Relaxed surfaces of HfPd6Pb (P4/mmm)

Miller indices refer to the conventional cell with roughly a = 4.0 Å, c = 8.0 Å. A slab's termination, or an adsorbate's site, needn't be the most stable one. Unless it was free, the lattice is the bulk crystal's, which may come from another functional.

A (112) slab (4 Hf, 4 Pb and 24 Pd atoms), relaxed in RPBE:
32
Lattice="5.7869 0 0 0 10.073 0 0 0 22.2208" pbc="T T F"
Pb 0 3.375 7.376
Pd 1.467 0.748 7.567
Pd 4.32 0.748 7.567
Pd 2.893 3.405 7.623
Pd 1.467 5.987 7.612
Pd 4.319 5.987 7.612
Pd 0 8.383 7.588
Hf 2.893 8.409 7.758
Hf 0 6.735 9.845
Pd 0 1.748 9.901
Pb 2.893 1.705 9.871
Pd 1.441 9.184 9.91
Pd 4.346 9.184 9.91
Pd 1.442 4.312 9.977
Pd 4.345 4.312 9.977
Pd 2.893 6.736 9.951
Pd 1.452 7.522 12.244
Pd 4.335 7.522 12.244
Pd 2.893 0.014 12.32
Pb 0 0.057 12.349
Pd 1.453 2.651 12.311
Pd 4.334 2.651 12.311
Pd 0 5.098 12.269
Hf 2.893 5.1 12.375
Hf 0 3.425 14.462
Pd 2.893 3.452 14.633
Pd 1.426 5.848 14.608
Pd 4.361 5.848 14.608
Pd 0 8.43 14.598
Pd 1.426 1.014 14.653
Pd 4.36 1.014 14.653
Pb 2.893 8.46 14.845

A (112) slab with H added as an adsorbate (1 H, 4 Hf, 4 Pb and 24 Pd atoms), relaxed in RPBE with the first 16 atoms held:
33
Lattice="5.7869 0 0 0 10.073 0 0 0 22.2208" pbc="T T F"
Pb 0 3.375 6.126
Pd 1.467 0.748 6.317
Pd 4.32 0.748 6.317
Pd 0 8.383 6.338
Pd 2.893 3.405 6.373
Pd 1.467 5.987 6.362
Pd 4.319 5.987 6.362
Hf 2.893 8.409 6.508
Pb 2.893 1.705 8.621
Hf 0 6.735 8.595
Pd 0 1.748 8.651
Pd 1.442 4.312 8.727
Pd 4.345 4.312 8.727
Pd 2.893 6.736 8.701
Pd 1.441 9.184 8.66
Pd 4.346 9.184 8.66
Pd 0 5.097 11.023
Pd 1.446 7.524 10.999
Pd 4.341 7.524 10.999
Pd 2.893 0.025 11.078
Pb 0 0.054 11.074
Pd 1.453 2.644 11.067
Pd 4.334 2.644 11.067
Hf 2.893 5.098 11.133
Hf 0 3.426 13.211
Pd 1.421 0.996 13.447
Pd 4.366 0.996 13.447
Pd 2.893 3.44 13.373
Pd 1.421 5.842 13.361
Pd 4.366 5.842 13.361
Pd 0 8.473 13.408
Pb 2.893 8.419 13.543
H 0 0.106 14.251

A (112) slab with H added as an adsorbate (1 H, 4 Hf, 4 Pb and 24 Pd atoms), relaxed in RPBE with the first 16 atoms held:
33
Lattice="5.7869 0 0 0 10.073 0 0 0 22.2208" pbc="T T F"
Pb 0 3.375 6.126
Pd 1.467 0.748 6.317
Pd 4.32 0.748 6.317
Pd 0 8.383 6.338
Pd 2.893 3.405 6.373
Pd 1.467 5.987 6.362
Pd 4.319 5.987 6.362
Hf 2.893 8.409 6.508
Pb 2.893 1.705 8.621
Hf 0 6.735 8.595
Pd 0 1.748 8.651
Pd 1.442 4.312 8.727
Pd 4.345 4.312 8.727
Pd 2.893 6.736 8.701
Pd 1.441 9.184 8.66
Pd 4.346 9.184 8.66
Pd 0 5.095 11.02
Pd 1.454 7.517 10.994
Pd 4.333 7.517 10.994
Pb 0 0.047 11.08
Pd 2.893 0.018 11.109
Pd 1.452 2.636 11.061
Pd 4.335 2.636 11.061
Hf 2.894 5.096 11.124
Hf 0 3.437 13.201
Pd 0 8.4 13.335
Pd 1.454 0.977 13.432
Pd 4.333 0.977 13.432
Pd 2.893 3.443 13.371
Pd 1.429 5.832 13.366
Pd 4.359 5.831 13.366
Pb 2.894 8.432 13.613
H 5.786 1.396 14.382

A (112) slab with H added as an adsorbate (1 H, 4 Hf, 4 Pb and 24 Pd atoms), relaxed in RPBE with the first 16 atoms held:
33
Lattice="5.7869 0 0 0 10.073 0 0 0 22.2208" pbc="T T F"
Pb 0 3.375 6.126
Pd 1.467 0.748 6.317
Pd 4.32 0.748 6.317
Pd 0 8.383 6.338
Pd 2.893 3.405 6.373
Pd 1.467 5.987 6.362
Pd 4.319 5.987 6.362
Hf 2.893 8.409 6.508
Pb 2.893 1.705 8.621
Hf 0 6.735 8.595
Pd 0 1.748 8.651
Pd 1.442 4.312 8.727
Pd 4.345 4.312 8.727
Pd 2.893 6.736 8.701
Pd 1.441 9.184 8.66
Pd 4.346 9.184 8.66
Pd 0 5.103 11.029
Pd 1.455 7.52 11.003
Pd 4.332 7.52 11.003
Pd 2.893 0.028 11.064
Pb 0 0.062 11.085
Pd 1.459 2.658 11.061
Pd 4.328 2.658 11.061
Hf 2.893 5.104 11.105
Hf 0 3.422 13.192
Pd 0 8.424 13.341
Pd 1.42 1.024 13.403
Pd 4.366 1.024 13.403
Pd 2.893 3.457 13.414
Pd 1.441 5.855 13.393
Pd 4.345 5.855 13.393
Pb 2.893 8.523 13.602
H 2.893 5.064 14.305

A (112) slab with S added as an adsorbate (4 Hf, 4 Pb, 24 Pd and 1 S atoms), relaxed in RPBE with the first 16 atoms held:
33
Lattice="5.7869 0 0 0 10.073 0 0 0 22.2208" pbc="T T F"
Pb 0 3.375 6.126
Pd 1.467 0.748 6.317
Pd 4.32 0.748 6.317
Pd 0 8.383 6.338
Pd 2.893 3.405 6.373
Pd 1.467 5.987 6.362
Pd 4.319 5.987 6.362
Hf 2.893 8.409 6.508
Pb 2.893 1.705 8.621
Hf 0 6.735 8.595
Pd 0 1.748 8.651
Pd 1.442 4.312 8.727
Pd 4.345 4.312 8.727
Pd 2.893 6.736 8.701
Pd 1.441 9.184 8.66
Pd 4.346 9.184 8.66
Pd 0 5.114 11
Pd 1.458 7.529 10.986
Pd 4.329 7.529 10.986
Pd 2.893 0.025 11.105
Pb 0 0.063 11.098
Pd 1.443 2.64 11.06
Pd 4.344 2.64 11.06
Hf 2.893 5.089 11.112
Pd 2.893 3.449 13.344
Hf 0 3.458 13.313
Pd 1.432 5.861 13.346
Pd 4.355 5.861 13.346
Pd 0 8.381 13.336
Pd 1.479 0.937 13.43
Pd 4.308 0.937 13.43
Pb 2.893 8.437 13.592
S 0 1.771 15.115

A (112) slab with S added as an adsorbate (4 Hf, 4 Pb, 24 Pd and 1 S atoms), relaxed in RPBE with the first 16 atoms held:
33
Lattice="5.7869 0 0 0 10.073 0 0 0 22.2208" pbc="T T F"
Pb 0 3.375 6.126
Pd 1.467 0.748 6.317
Pd 4.32 0.748 6.317
Pd 0 8.383 6.338
Pd 2.893 3.405 6.373
Pd 1.467 5.987 6.362
Pd 4.319 5.987 6.362
Hf 2.893 8.409 6.508
Pb 2.893 1.705 8.621
Hf 0 6.735 8.595
Pd 0 1.748 8.651
Pd 1.442 4.312 8.727
Pd 4.345 4.312 8.727
Pd 2.893 6.736 8.701
Pd 1.441 9.184 8.66
Pd 4.346 9.184 8.66
Pd 0.004 5.108 11.007
Pd 1.46 7.52 10.988
Pd 4.336 7.532 10.989
Pd 2.868 0.009 11.082
Pb 5.784 0.07 11.065
Pd 1.437 2.653 11.08
Pd 4.31 2.664 11.069
Hf 2.897 5.09 11.109
Hf 5.741 3.472 13.289
Pd 1.453 5.875 13.325
Pd 4.363 5.864 13.328
Pd 0.026 8.417 13.323
Pd 1.533 0.904 13.439
Pd 4.42 0.932 13.359
Pd 2.955 3.382 13.446
Pb 2.93 8.452 13.622
S 1.326 2.586 15.121
